Relaxed surfaces of Ni6Ge2SbGa (Pmc21)

Miller indices refer to the conventional cell with roughly a = 5.0 Å, b = 7.9 Å, c = 6.6 Å. A slab's termination, or an adsorbate's site, needn't be the most stable one. Unless it was free, the lattice is the bulk crystal's, which may come from another functional.

A (010) slab (4 Ga, 8 Ge, 24 Ni and 4 Sb atoms), relaxed in r2SCAN:
40
Lattice="5.0447 0 0 0 6.645 0 0 0 28.2592" pbc="T T F"
Sb 2.522 0.478 6.946
Ni 0 0.637 7.3
Ge 0 2.994 7.636
Ni 1.183 5.008 7.555
Ni 3.862 5.008 7.555
Ge 2.522 3.748 8.999
Ni 1.269 1.658 9.172
Ni 3.776 1.658 9.172
Ni 2.522 6.084 9.33
Ga 0 6.093 9.443
Ni 2.522 2.745 11.047
Ga 0 2.752 11.027
Ni 1.264 5.017 11.257
Ni 3.781 5.017 11.257
Ge 2.522 0.461 11.359
Ge 0 6.29 12.839
Ni 1.243 1.676 12.994
Ni 3.801 1.676 12.994
Ni 0 3.964 13.251
Sb 2.522 3.956 13.263
Ni 0 0.642 15.008
Sb 2.522 0.633 14.996
Ni 1.243 4.999 15.266
Ni 3.801 4.999 15.266
Ge 0 2.967 15.421
Ge 2.522 3.784 16.9
Ni 1.264 1.695 17.002
Ni 3.781 1.695 17.002
Ga 0 6.074 17.232
Ni 2.522 6.067 17.212
Ga 0 2.771 18.816
Ni 2.522 2.761 18.929
Ni 1.269 4.98 19.087
Ni 3.776 4.98 19.087
Ge 2.522 0.426 19.261
Ge 0 6.317 20.623
Ni 1.183 1.685 20.704
Ni 3.862 1.685 20.704
Ni 0 3.96 20.959
Sb 2.522 3.8 21.313

A (010) slab with H added as an adsorbate (8 Ga, 16 Ge, 1 H, 48 Ni and 8 Sb atoms), relaxed in r2SCAN with the first 40 atoms held:
81
Lattice="5.0447 6.645 0 -5.0447 6.645 0 0 0 28.2592" pbc="T T F"
Sb -2.522 7.123 5.696
Sb 2.522 7.123 5.696
Ni 0 0.637 6.05
Ni 0 7.282 6.05
Ni -1.183 5.008 6.305
Ni 1.183 5.008 6.305
Ni -1.183 11.653 6.305
Ni 1.183 11.653 6.305
Ge 0 2.994 6.386
Ge 0 9.639 6.386
Ge -2.522 3.748 7.749
Ge 2.522 3.748 7.749
Ni -3.776 8.303 7.922
Ni -1.269 8.303 7.922
Ni 1.269 8.303 7.922
Ni 3.776 8.303 7.922
Ni -2.522 6.084 8.08
Ni 2.522 6.084 8.08
Ga 0 6.093 8.193
Ga 0 12.738 8.193
Ga 0 2.752 9.777
Ni -2.522 9.39 9.797
Ga 0 9.397 9.777
Ni 2.522 9.39 9.797
Ni -3.781 5.017 10.007
Ni -1.264 5.017 10.007
Ni 1.264 5.017 10.007
Ni 3.781 5.017 10.007
Ge -2.522 7.106 10.109
Ge 2.522 7.106 10.109
Ge 0 6.29 11.589
Ge 0 12.935 11.589
Ni -1.243 1.676 11.744
Ni 1.243 1.676 11.744
Ni -1.243 8.321 11.744
Ni 1.243 8.321 11.744
Sb -2.522 3.956 12.013
Ni 0 3.964 12.001
Sb 2.522 3.956 12.013
Ni 0 10.609 12.001
Sb -2.522 7.273 13.745
Sb 2.522 7.273 13.745
Ni 0 0.639 13.755
Ni 0 7.278 13.76
Ni -1.244 4.994 14.024
Ni 1.244 4.994 14.024
Ni -1.247 11.642 14.02
Ni 1.247 11.642 14.02
Ge 0 2.965 14.17
Ge 0 9.61 14.17
Ni -1.262 1.689 15.746
Ni 1.262 1.689 15.746
Ge -2.527 3.781 15.661
Ge 2.527 3.781 15.661
Ni -1.264 8.335 15.743
Ni 1.264 8.335 15.743
Ni -2.51 6.071 15.97
Ga 0 6.065 15.997
Ni 2.51 6.071 15.97
Ga 0 12.718 15.971
Ga 0 2.773 17.56
Ga 0 9.374 17.564
Ni -2.536 9.364 17.678
Ni 2.536 9.364 17.678
Ni -1.271 11.58 17.79
Ni 1.271 11.58 17.79
Ni -1.269 4.955 17.86
Ni 1.269 4.955 17.86
Ge -2.529 7.035 18.04
Ge 2.529 7.035 18.04
Ge 0 12.923 19.299
Ge 0 6.296 19.392
Ni -1.187 1.667 19.494
Ni 1.187 1.667 19.494
Ni -1.187 8.311 19.463
Ni 1.187 8.311 19.463
Ni 0 10.582 19.683
Ni 0 3.932 19.768
Sb -2.559 3.829 20.027
Sb 2.559 3.829 20.027
H 0 2.38 20.46

A (010) slab with H added as an adsorbate (8 Ga, 16 Ge, 1 H, 48 Ni and 8 Sb atoms), relaxed in r2SCAN with the first 40 atoms held:
81
Lattice="5.0447 6.645 0 -5.0447 6.645 0 0 0 28.2592" pbc="T T F"
Sb -2.522 7.123 5.696
Sb 2.522 7.123 5.696
Ni 0 0.637 6.05
Ni 0 7.282 6.05
Ni -1.183 5.008 6.305
Ni 1.183 5.008 6.305
Ni -1.183 11.653 6.305
Ni 1.183 11.653 6.305
Ge 0 2.994 6.386
Ge 0 9.639 6.386
Ge -2.522 3.748 7.749
Ge 2.522 3.748 7.749
Ni -3.776 8.303 7.922
Ni -1.269 8.303 7.922
Ni 1.269 8.303 7.922
Ni 3.776 8.303 7.922
Ni -2.522 6.084 8.08
Ni 2.522 6.084 8.08
Ga 0 6.093 8.193
Ga 0 12.738 8.193
Ga 0 2.752 9.777
Ni -2.522 9.39 9.797
Ga 0 9.397 9.777
Ni 2.522 9.39 9.797
Ni -3.781 5.017 10.007
Ni -1.264 5.017 10.007
Ni 1.264 5.017 10.007
Ni 3.781 5.017 10.007
Ge -2.522 7.106 10.109
Ge 2.522 7.106 10.109
Ge 0 6.29 11.589
Ge 0 12.935 11.589
Ni -1.243 1.676 11.744
Ni 1.243 1.676 11.744
Ni -1.243 8.321 11.744
Ni 1.243 8.321 11.744
Sb -2.522 3.956 12.013
Ni 0 3.964 12.001
Sb 2.522 3.956 12.013
Ni 0 10.609 12.001
Sb -2.522 7.292 13.746
Ni 0.001 0.655 13.763
Ni -0.001 7.3 13.763
Sb 2.522 7.286 13.753
Ni -1.24 5.007 14.003
Ni 1.244 5.005 14.014
Ni 3.801 5.005 14.014
Ni 1.24 11.652 14.003
Ge 0 2.978 14.187
Ge 0 9.623 14.187
Ge -2.522 3.774 15.634
Ge 2.522 3.788 15.652
Ni -1.261 1.695 15.771
Ni 1.267 1.7 15.773
Ni -1.267 8.345 15.773
Ni 1.261 8.34 15.771
Ni -2.522 6.048 15.933
Ga -0.001 6.077 15.984
Ni 2.522 6.068 15.963
Ga 0.001 12.722 15.984
Ga 0.017 2.778 17.594
Ga -0.017 9.423 17.594
Ni -2.522 9.445 17.703
Ni 2.522 9.439 17.682
Ni 1.267 5.011 17.843
Ni 3.778 5.011 17.843
Ni -3.769 5.025 17.855
Ni -1.276 5.025 17.855
Ge -2.522 7.126 17.936
Ge 2.522 7.107 17.999
Ni -1.155 1.701 19.445
Ge -0.004 6.323 19.406
Ni 1.155 8.346 19.445
Ge 0.004 12.968 19.406
Ni -3.793 8.285 19.585
Ni -1.251 8.285 19.585
Ni 0.014 3.971 19.707
Ni -0.014 10.616 19.707
Sb -2.522 3.824 20.049
Sb 2.522 3.88 20.073
H -2.522 7.752 20.432

A (010) slab with Cl added as an adsorbate (1 Cl, 8 Ga, 16 Ge, 48 Ni and 8 Sb atoms), relaxed in r2SCAN with the first 40 atoms held:
81
Lattice="5.0447 6.645 0 -5.0447 6.645 0 0 0 28.2592" pbc="T T F"
Sb -2.522 7.123 5.696
Sb 2.522 7.123 5.696
Ni 0 0.637 6.05
Ni 0 7.282 6.05
Ni -1.183 5.008 6.305
Ni 1.183 5.008 6.305
Ni -1.183 11.653 6.305
Ni 1.183 11.653 6.305
Ge 0 2.994 6.386
Ge 0 9.639 6.386
Ge -2.522 3.748 7.749
Ge 2.522 3.748 7.749
Ni -3.776 8.303 7.922
Ni -1.269 8.303 7.922
Ni 1.269 8.303 7.922
Ni 3.776 8.303 7.922
Ni -2.522 6.084 8.08
Ni 2.522 6.084 8.08
Ga 0 6.093 8.193
Ga 0 12.738 8.193
Ga 0 2.752 9.777
Ni -2.522 9.39 9.797
Ga 0 9.397 9.777
Ni 2.522 9.39 9.797
Ni -3.781 5.017 10.007
Ni -1.264 5.017 10.007
Ni 1.264 5.017 10.007
Ni 3.781 5.017 10.007
Ge -2.522 7.106 10.109
Ge 2.522 7.106 10.109
Ge 0 6.29 11.589
Ge 0 12.935 11.589
Ni -1.243 1.676 11.744
Ni 1.243 1.676 11.744
Ni -1.243 8.321 11.744
Ni 1.243 8.321 11.744
Sb -2.522 3.956 12.013
Ni 0 3.964 12.001
Sb 2.522 3.956 12.013
Ni 0 10.609 12.001
Sb -2.523 7.274 13.744
Ni 0 7.287 13.75
Sb 2.523 7.274 13.744
Ni 0 0.637 13.761
Ni -1.251 4.997 14.022
Ni 1.251 4.997 14.022
Ni -1.242 11.64 14.025
Ni 1.242 11.64 14.025
Ge 0 2.969 14.172
Ge 0 9.612 14.172
Ni -1.266 1.69 15.745
Ni 1.266 1.69 15.745
Ge -2.522 3.777 15.662
Ge 2.522 3.777 15.662
Ni -1.259 8.336 15.746
Ni 1.259 8.336 15.746
Ni -2.551 6.072 15.97
Ga 0 6.081 15.953
Ni 2.551 6.072 15.97
Ga 0 12.713 16.004
Ga 0 2.706 17.565
Ga 0 9.381 17.628
Ni -1.275 4.917 17.743
Ni 1.275 4.917 17.743
Ni -2.483 9.356 17.683
Ni 2.483 9.356 17.683
Ni -1.259 11.607 17.889
Ni 1.259 11.607 17.889
Ge -2.517 7.04 18.037
Ge 2.517 7.04 18.037
Ge 0 6.262 19.217
Ge 0 12.962 19.42
Ni -1.192 1.679 19.474
Ni 1.192 1.679 19.474
Ni -1.222 8.273 19.552
Ni 1.222 8.273 19.552
Ni 0 3.936 19.652
Ni 0 10.619 19.846
Sb -2.46 3.876 19.983
Sb 2.46 3.876 19.983
Cl 0 8.884 21.423

A (010) slab with Cl added as an adsorbate (1 Cl, 8 Ga, 16 Ge, 48 Ni and 8 Sb atoms), relaxed in r2SCAN with the first 40 atoms held:
81
Lattice="5.0447 6.645 0 -5.0447 6.645 0 0 0 28.2592" pbc="T T F"
Sb -2.522 7.123 5.696
Sb 2.522 7.123 5.696
Ni 0 0.637 6.05
Ni 0 7.282 6.05
Ni -1.183 5.008 6.305
Ni 1.183 5.008 6.305
Ni -1.183 11.653 6.305
Ni 1.183 11.653 6.305
Ge 0 2.994 6.386
Ge 0 9.639 6.386
Ge -2.522 3.748 7.749
Ge 2.522 3.748 7.749
Ni -3.776 8.303 7.922
Ni -1.269 8.303 7.922
Ni 1.269 8.303 7.922
Ni 3.776 8.303 7.922
Ni -2.522 6.084 8.08
Ni 2.522 6.084 8.08
Ga 0 6.093 8.193
Ga 0 12.738 8.193
Ga 0 2.752 9.777
Ni -2.522 9.39 9.797
Ga 0 9.397 9.777
Ni 2.522 9.39 9.797
Ni -3.781 5.017 10.007
Ni -1.264 5.017 10.007
Ni 1.264 5.017 10.007
Ni 3.781 5.017 10.007
Ge -2.522 7.106 10.109
Ge 2.522 7.106 10.109
Ge 0 6.29 11.589
Ge 0 12.935 11.589
Ni -1.243 1.676 11.744
Ni 1.243 1.676 11.744
Ni -1.243 8.321 11.744
Ni 1.243 8.321 11.744
Sb -2.522 3.956 12.013
Ni 0 3.964 12.001
Sb 2.522 3.956 12.013
Ni 0 10.609 12.001
Sb -2.524 7.292 13.743
Sb 2.521 7.285 13.748
Ni -0.002 0.645 13.759
Ni -0.001 7.29 13.76
Ni -1.244 5.004 14.005
Ni 1.244 4.993 14.028
Ni -1.248 11.637 14.029
Ni 1.24 11.649 14.004
Ge -0.006 2.973 14.181
Ge 0.002 9.618 14.181
Ge -2.524 3.785 15.648
Ge 2.52 3.785 15.694
Ni -1.258 1.694 15.764
Ni 1.269 1.705 15.758
Ni -1.273 8.35 15.76
Ni 1.254 8.339 15.764
Ni -2.525 6.063 15.936
Ga -0.011 6.082 15.977
Ni 2.52 6.077 15.95
Ga 0.006 12.727 15.977
Ga 0.022 2.713 17.629
Ga -0.027 9.358 17.629
Ni -2.526 9.382 17.742
Ni 2.52 9.419 17.67
Ni -3.773 5.004 17.845
Ni -1.276 5.004 17.843
Ni 1.27 4.968 17.796
Ni 3.771 4.966 17.796
Ge -2.525 7.089 17.969
Ge 2.521 7.089 17.989
Ge 0.041 6.304 19.346
Ge -0.046 12.948 19.347
Ni -1.192 1.68 19.462
Ni 1.188 8.324 19.462
Ni -3.82 8.253 19.643
Ni -1.228 8.256 19.64
Ni 0.009 3.972 19.698
Ni -0.013 10.618 19.699
Sb -2.524 3.819 20.05
Sb 2.52 3.9 20.028
Cl -2.521 7.491 21.391
